Relaxed structures from a DFT study of CH3CH2CH2 adsorbed on N/Ti-terminated TiN(100)

They can include metastable forms and reference structures, such as a clean host or a free molecule. Learned potentials proposed many of the starting structures, and made any amorphous part.

A slab (C3H7N48Ti48), relaxed in rev-vdW-DF2 with the first 48 atoms held:
106
Lattice="10.7848 0 0 -4.148 9.9552 0 0 0 25" pbc="T T F"
N 0.01 0 6
Ti 2.084 0.415 6
N 4.158 0.83 6
Ti 6.232 1.244 6
N 8.306 1.659 6
Ti -0.405 2.074 6
N 1.669 2.489 6
Ti 3.743 2.904 6
N 5.817 3.318 6
Ti 7.891 3.733 6
N -0.82 4.148 6
Ti 1.254 4.563 6
N 3.328 4.978 6
Ti 5.402 5.392 6
N 7.476 5.807 6
Ti -1.234 6.222 6
N 0.84 6.637 6
Ti 2.914 7.052 6
N 4.988 7.466 6
Ti 7.062 7.881 6
N -1.649 8.296 6
Ti 0.425 8.711 6
N 2.499 9.126 6
Ti 4.573 9.54 6
Ti 0.01 0 8.115
N 2.084 0.415 8.115
Ti 4.158 0.83 8.115
N 6.232 1.244 8.115
Ti 8.306 1.659 8.115
N -0.405 2.074 8.115
Ti 1.669 2.489 8.115
N 3.743 2.904 8.115
Ti 5.817 3.318 8.115
N 7.891 3.733 8.115
Ti -0.82 4.148 8.115
N 1.254 4.563 8.115
Ti 3.328 4.978 8.115
N 5.402 5.392 8.115
Ti 7.476 5.807 8.115
N -1.234 6.222 8.115
Ti 0.84 6.637 8.115
N 2.914 7.052 8.115
Ti 4.988 7.466 8.115
N 7.062 7.881 8.115
Ti -1.649 8.296 8.115
N 0.425 8.711 8.115
Ti 2.499 9.126 8.115
N 4.573 9.54 8.115
N 0.01 0 10.243
Ti 2.081 0.408 10.223
N 4.157 0.835 10.244
Ti 6.234 1.261 10.225
N 8.304 1.66 10.242
Ti -0.412 2.068 10.223
N 1.67 2.49 10.248
Ti 3.745 2.943 10.229
N 5.814 3.321 10.24
Ti 7.877 3.725 10.225
N -0.815 4.149 10.245
Ti 1.291 4.575 10.224
N 3.329 4.978 10.25
Ti 5.368 5.375 10.227
N 7.471 5.806 10.244
Ti -1.225 6.229 10.221
N 0.844 6.634 10.244
Ti 2.916 7.013 10.224
N 4.987 7.465 10.246
Ti 7.067 7.887 10.223
N -1.648 8.295 10.241
Ti 0.422 8.7 10.222
N 2.499 9.121 10.246
Ti 4.575 9.549 10.223
Ti 0.01 0 12.239
Ti 4.157 0.823 12.23
Ti 8.304 1.66 12.238
Ti 1.669 2.491 12.24
Ti -0.826 4.146 12.231
Ti 7.482 5.811 12.23
Ti 0.843 6.635 12.241
Ti 4.987 7.466 12.238
Ti -1.647 8.294 12.237
Ti 2.498 9.13 12.232
Ti 5.815 3.324 12.257
N 2.085 0.416 12.387
N 6.23 1.24 12.381
N -0.404 2.075 12.386
N 3.739 2.893 12.366
N 7.894 3.737 12.384
N 1.244 4.557 12.368
N 5.416 5.4 12.36
N -1.234 6.22 12.385
N 2.913 7.064 12.367
N 7.062 7.88 12.387
N 0.427 8.712 12.384
N 4.572 9.539 12.386
Ti 3.337 4.974 12.491
H 5.504 2.961 14.467
C 3.364 5.061 14.688
H 2.32 5.316 14.956
H 3.967 5.954 14.95
H 3.229 2.981 15.316
C 5.311 3.538 15.395
H 5.939 4.443 15.384
C 3.829 3.883 15.544
H 5.669 2.884 16.205
H 3.647 4.091 16.617

A slab (C3H7N48Ti48), relaxed in rev-vdW-DF2 with the first 48 atoms held:
106
Lattice="10.7848 0 0 -4.148 9.9552 0 0 0 25" pbc="T T F"
N 0.01 0 6
Ti 2.084 0.415 6
N 4.158 0.83 6
Ti 6.232 1.244 6
N 8.306 1.659 6
Ti -0.405 2.074 6
N 1.669 2.489 6
Ti 3.743 2.904 6
N 5.817 3.318 6
Ti 7.891 3.733 6
N -0.82 4.148 6
Ti 1.254 4.563 6
N 3.328 4.978 6
Ti 5.402 5.392 6
N 7.476 5.807 6
Ti -1.234 6.222 6
N 0.84 6.637 6
Ti 2.914 7.052 6
N 4.988 7.466 6
Ti 7.062 7.881 6
N -1.649 8.296 6
Ti 0.425 8.711 6
N 2.499 9.126 6
Ti 4.573 9.54 6
Ti 0.01 0 8.115
N 2.084 0.415 8.115
Ti 4.158 0.83 8.115
N 6.232 1.244 8.115
Ti 8.306 1.659 8.115
N -0.405 2.074 8.115
Ti 1.669 2.489 8.115
N 3.743 2.904 8.115
Ti 5.817 3.318 8.115
N 7.891 3.733 8.115
Ti -0.82 4.148 8.115
N 1.254 4.563 8.115
Ti 3.328 4.978 8.115
N 5.402 5.392 8.115
Ti 7.476 5.807 8.115
N -1.234 6.222 8.115
Ti 0.84 6.637 8.115
N 2.914 7.052 8.115
Ti 4.988 7.466 8.115
N 7.062 7.881 8.115
Ti -1.649 8.296 8.115
N 0.425 8.711 8.115
Ti 2.499 9.126 8.115
N 4.573 9.54 8.115
Ti 2.091 0.42 10.224
N 4.16 0.828 10.242
Ti 6.229 1.23 10.225
N 8.307 1.654 10.245
Ti -0.402 2.081 10.224
N 1.67 2.488 10.243
Ti 3.741 2.894 10.222
N 5.817 3.323 10.245
Ti 7.894 3.745 10.22
N -0.821 4.149 10.241
Ti 1.249 4.557 10.223
N 3.329 4.977 10.246
Ti 5.401 5.429 10.225
N 7.473 5.809 10.246
Ti -1.243 6.215 10.221
N 0.845 6.638 10.244
Ti 2.949 7.067 10.225
N 4.987 7.467 10.25
Ti 7.027 7.868 10.224
N -1.653 8.294 10.246
Ti 0.437 8.719 10.224
N 2.502 9.123 10.244
Ti 4.572 9.502 10.225
N -4.138 9.954 10.246
Ti 4.16 0.828 12.239
Ti 8.307 1.665 12.23
Ti 1.67 2.488 12.239
Ti 5.818 3.313 12.232
Ti -0.821 4.149 12.238
Ti 3.33 4.976 12.237
Ti 7.474 5.809 12.243
Ti 0.836 6.634 12.23
Ti -1.643 8.297 12.232
Ti -4.138 9.953 12.237
N 2.902 7.041 12.349
Ti 2.501 9.125 12.255
N 4.577 9.557 12.348
N 2.084 0.412 12.386
N 6.235 1.247 12.385
N -0.405 2.072 12.387
N 3.745 2.904 12.386
N 7.89 3.732 12.384
N 1.256 4.563 12.387
N 5.402 5.382 12.377
N -1.234 6.223 12.384
N 7.071 7.883 12.373
N 0.425 8.706 12.386
Ti 4.984 7.465 12.481
H 3.159 9.072 14.612
C 4.824 7.669 14.661
H 2.709 7.411 15.045
H 5.632 8.368 14.958
H 5.069 6.698 15.134
C 3.49 8.177 15.199
C 3.5 8.599 16.672
H 4.234 9.402 16.842
H 2.514 8.961 17.006
H 3.786 7.75 17.312

A slab (C3H7N48Ti48), relaxed in rev-vdW-DF2 with the first 48 atoms held:
106
Lattice="10.7848 0 0 -4.148 9.9552 0 0 0 25" pbc="T T F"
N 0.01 0 6
Ti 2.084 0.415 6
N 4.158 0.83 6
Ti 6.232 1.244 6
N 8.306 1.659 6
Ti -0.405 2.074 6
N 1.669 2.489 6
Ti 3.743 2.904 6
N 5.817 3.318 6
Ti 7.891 3.733 6
N -0.82 4.148 6
Ti 1.254 4.563 6
N 3.328 4.978 6
Ti 5.402 5.392 6
N 7.476 5.807 6
Ti -1.234 6.222 6
N 0.84 6.637 6
Ti 2.914 7.052 6
N 4.988 7.466 6
Ti 7.062 7.881 6
N -1.649 8.296 6
Ti 0.425 8.711 6
N 2.499 9.126 6
Ti 4.573 9.54 6
Ti 0.01 0 8.115
N 2.084 0.415 8.115
Ti 4.158 0.83 8.115
N 6.232 1.244 8.115
Ti 8.306 1.659 8.115
N -0.405 2.074 8.115
Ti 1.669 2.489 8.115
N 3.743 2.904 8.115
Ti 5.817 3.318 8.115
N 7.891 3.733 8.115
Ti -0.82 4.148 8.115
N 1.254 4.563 8.115
Ti 3.328 4.978 8.115
N 5.402 5.392 8.115
Ti 7.476 5.807 8.115
N -1.234 6.222 8.115
Ti 0.84 6.637 8.115
N 2.914 7.052 8.115
Ti 4.988 7.466 8.115
N 7.062 7.881 8.115
Ti -1.649 8.296 8.115
N 0.425 8.711 8.115
Ti 2.499 9.126 8.115
N 4.573 9.54 8.115
N 0.01 0 10.249
Ti 2.049 0.405 10.224
N 4.152 0.828 10.244
Ti 6.24 1.25 10.221
N 8.309 1.657 10.244
Ti -0.399 2.038 10.224
N 1.669 2.488 10.246
Ti 3.744 2.907 10.226
N 5.817 3.317 10.241
Ti 7.888 3.724 10.222
N -0.819 4.142 10.245
Ti 1.257 4.565 10.227
N 3.328 4.977 10.245
Ti 5.4 5.385 10.223
N 7.476 5.812 10.245
Ti -1.232 6.231 10.219
N 0.839 6.636 10.241
Ti 2.908 7.047 10.223
N 4.987 7.466 10.248
Ti 7.059 7.916 10.225
N -1.652 8.298 10.245
Ti 0.418 8.704 10.221
N 2.504 9.127 10.245
Ti 4.607 9.551 10.225
Ti 4.163 0.831 12.23
Ti 8.307 1.658 12.239
Ti 5.818 3.316 12.238
Ti -0.821 4.153 12.231
Ti 3.328 4.976 12.24
Ti 7.477 5.801 12.232
Ti 0.838 6.637 12.238
Ti 4.989 7.468 12.241
Ti -1.65 8.295 12.239
Ti 2.493 9.124 12.232
N 2.098 0.413 12.349
N -0.411 2.088 12.349
Ti 1.667 2.487 12.253
N 6.232 1.241 12.384
N 3.743 2.9 12.388
N 7.892 3.734 12.385
N 1.252 4.563 12.387
N 5.403 5.393 12.387
N -1.236 6.22 12.384
N 2.914 7.052 12.386
N 7.062 7.872 12.377
N 0.425 8.712 12.385
N 4.564 9.535 12.374
Ti 0.013 -0.001 12.482
H 1.062 2.189 14.63
C 0.087 0.243 14.662
H 9.856 0.57 14.961
H 2.136 0.836 15.034
H 6.878 9.206 15.13
C 1.117 1.229 15.203
C 0.957 1.589 16.684
H -0.032 2.035 16.871
H 1.724 2.305 17.021
H 1.035 0.686 17.308

A slab (C3H7N48Ti48), relaxed in rev-vdW-DF2 with the first 48 atoms held:
106
Lattice="10.7848 0 0 -4.148 9.9552 0 0 0 25" pbc="T T F"
N 0.01 0 6
Ti 2.084 0.415 6
N 4.158 0.83 6
Ti 6.232 1.244 6
N 8.306 1.659 6
Ti -0.405 2.074 6
N 1.669 2.489 6
Ti 3.743 2.904 6
N 5.817 3.318 6
Ti 7.891 3.733 6
N -0.82 4.148 6
Ti 1.254 4.563 6
N 3.328 4.978 6
Ti 5.402 5.392 6
N 7.476 5.807 6
Ti -1.234 6.222 6
N 0.84 6.637 6
Ti 2.914 7.052 6
N 4.988 7.466 6
Ti 7.062 7.881 6
N -1.649 8.296 6
Ti 0.425 8.711 6
N 2.499 9.126 6
Ti 4.573 9.54 6
Ti 0.01 0 8.115
N 2.084 0.415 8.115
Ti 4.158 0.83 8.115
N 6.232 1.244 8.115
Ti 8.306 1.659 8.115
N -0.405 2.074 8.115
Ti 1.669 2.489 8.115
N 3.743 2.904 8.115
Ti 5.817 3.318 8.115
N 7.891 3.733 8.115
Ti -0.82 4.148 8.115
N 1.254 4.563 8.115
Ti 3.328 4.978 8.115
N 5.402 5.392 8.115
Ti 7.476 5.807 8.115
N -1.234 6.222 8.115
Ti 0.84 6.637 8.115
N 2.914 7.052 8.115
Ti 4.988 7.466 8.115
N 7.062 7.881 8.115
Ti -1.649 8.296 8.115
N 0.425 8.711 8.115
Ti 2.499 9.126 8.115
N 4.573 9.54 8.115
Ti 2.086 0.423 10.223
N 4.158 0.83 10.243
Ti 6.229 1.237 10.223
N 8.305 1.664 10.245
Ti -0.402 2.09 10.225
N 1.667 2.49 10.242
Ti 3.736 2.898 10.223
N 5.818 3.319 10.246
Ti 7.894 3.772 10.227
N -0.823 4.15 10.24
Ti 1.24 4.554 10.225
N 3.333 4.979 10.246
Ti 5.439 5.405 10.224
N 7.477 5.807 10.25
Ti -1.27 6.205 10.228
N 0.834 6.635 10.244
Ti 2.923 7.058 10.221
N 4.991 7.464 10.244
Ti 7.064 7.843 10.224
N -1.65 8.295 10.247
Ti 0.43 8.717 10.223
N 2.5 9.125 10.241
Ti 4.57 9.529 10.221
N -4.138 9.951 10.245
Ti 0.009 0.006 12.231
Ti 4.158 0.83 12.239
Ti 8.305 1.653 12.23
Ti 1.667 2.49 12.238
Ti 5.818 3.319 12.238
Ti 3.324 4.976 12.232
Ti 0.846 6.641 12.229
Ti 4.99 7.464 12.241
Ti -1.651 8.295 12.239
Ti 2.501 9.125 12.237
Ti -0.825 4.148 12.256
N 2.083 0.414 12.386
N 6.233 1.245 12.387
N -0.407 2.07 12.384
N 3.744 2.905 12.386
N 7.889 3.717 12.361
N 1.258 4.567 12.38
N 5.391 5.388 12.367
N -1.226 6.23 12.364
N 2.914 7.05 12.384
N 7.063 7.894 12.367
N 0.424 8.71 12.387
N 4.575 9.541 12.385
Ti 7.482 5.802 12.49
H -0.61 4.594 14.468
C 7.414 5.752 14.686
H 6.839 4.843 14.958
H 6.764 6.609 14.95
H -1.507 6.705 15.285
H 8.996 3.641 15.43
C -1.203 4.573 15.407
C -2.1 5.804 15.536
H -0.448 4.524 16.207
H -2.356 5.912 16.609

A slab (C3H7N48Ti48), relaxed in rev-vdW-DF2 with the first 48 atoms held:
106
Lattice="10.7848 0 0 -4.148 9.9552 0 0 0 25" pbc="T T F"
N 0.01 0 6
Ti 2.084 0.415 6
N 4.158 0.83 6
Ti 6.232 1.244 6
N 8.306 1.659 6
Ti -0.405 2.074 6
N 1.669 2.489 6
Ti 3.743 2.904 6
N 5.817 3.318 6
Ti 7.891 3.733 6
N -0.82 4.148 6
Ti 1.254 4.563 6
N 3.328 4.978 6
Ti 5.402 5.392 6
N 7.476 5.807 6
Ti -1.234 6.222 6
N 0.84 6.637 6
Ti 2.914 7.052 6
N 4.988 7.466 6
Ti 7.062 7.881 6
N -1.649 8.296 6
Ti 0.425 8.711 6
N 2.499 9.126 6
Ti 4.573 9.54 6
Ti 0.01 0 8.115
N 2.084 0.415 8.115
Ti 4.158 0.83 8.115
N 6.232 1.244 8.115
Ti 8.306 1.659 8.115
N -0.405 2.074 8.115
Ti 1.669 2.489 8.115
N 3.743 2.904 8.115
Ti 5.817 3.318 8.115
N 7.891 3.733 8.115
Ti -0.82 4.148 8.115
N 1.254 4.563 8.115
Ti 3.328 4.978 8.115
N 5.402 5.392 8.115
Ti 7.476 5.807 8.115
N -1.234 6.222 8.115
Ti 0.84 6.637 8.115
N 2.914 7.052 8.115
Ti 4.988 7.466 8.115
N 7.062 7.881 8.115
Ti -1.649 8.296 8.115
N 0.425 8.711 8.115
Ti 2.499 9.126 8.115
N 4.573 9.54 8.115
N 0.01 0 10.245
Ti 2.081 0.413 10.226
N 4.157 0.836 10.244
Ti 6.235 1.254 10.221
N 8.306 1.66 10.241
Ti -0.406 2.071 10.227
N 1.67 2.489 10.246
Ti 3.738 2.94 10.225
N 5.814 3.32 10.245
Ti 7.884 3.727 10.219
N -0.814 4.15 10.245
Ti 1.29 4.572 10.224
N 3.328 4.978 10.249
Ti 5.369 5.382 10.225
N 7.471 5.806 10.245
Ti -1.227 6.228 10.222
N 0.843 6.634 10.244
Ti 2.917 7.016 10.225
N 4.988 7.467 10.248
Ti 7.067 7.886 10.223
N -1.648 8.297 10.241
Ti 0.422 8.702 10.221
N 2.499 9.12 10.245
Ti 4.575 9.547 10.223
Ti 0.011 0.001 12.24
Ti 4.158 0.825 12.23
Ti 8.305 1.661 12.238
Ti 5.818 3.32 12.239
Ti -0.825 4.147 12.231
Ti 7.482 5.809 12.232
Ti 0.841 6.636 12.239
Ti 4.986 7.465 12.241
Ti -1.647 8.296 12.238
Ti 2.498 9.131 12.232
Ti 1.67 2.492 12.253
N 3.75 2.892 12.349
N 1.238 4.563 12.348
N 2.087 0.416 12.388
N 6.231 1.244 12.385
N -0.406 2.076 12.387
N 7.892 3.736 12.384
N 5.412 5.395 12.377
N -1.235 6.221 12.385
N 2.915 7.062 12.374
N 7.061 7.88 12.387
N 0.427 8.712 12.384
N 4.572 9.54 12.386
Ti 3.33 4.975 12.482
H 1.704 3.168 14.623
C 3.129 4.814 14.661
H 3.363 2.695 15.039
H 2.439 5.629 14.958
H 4.104 5.051 15.131
C 2.609 3.486 15.201
C 2.204 3.499 16.679
H 1.412 4.242 16.859
H 1.835 2.517 17.016
H 3.064 3.775 17.309
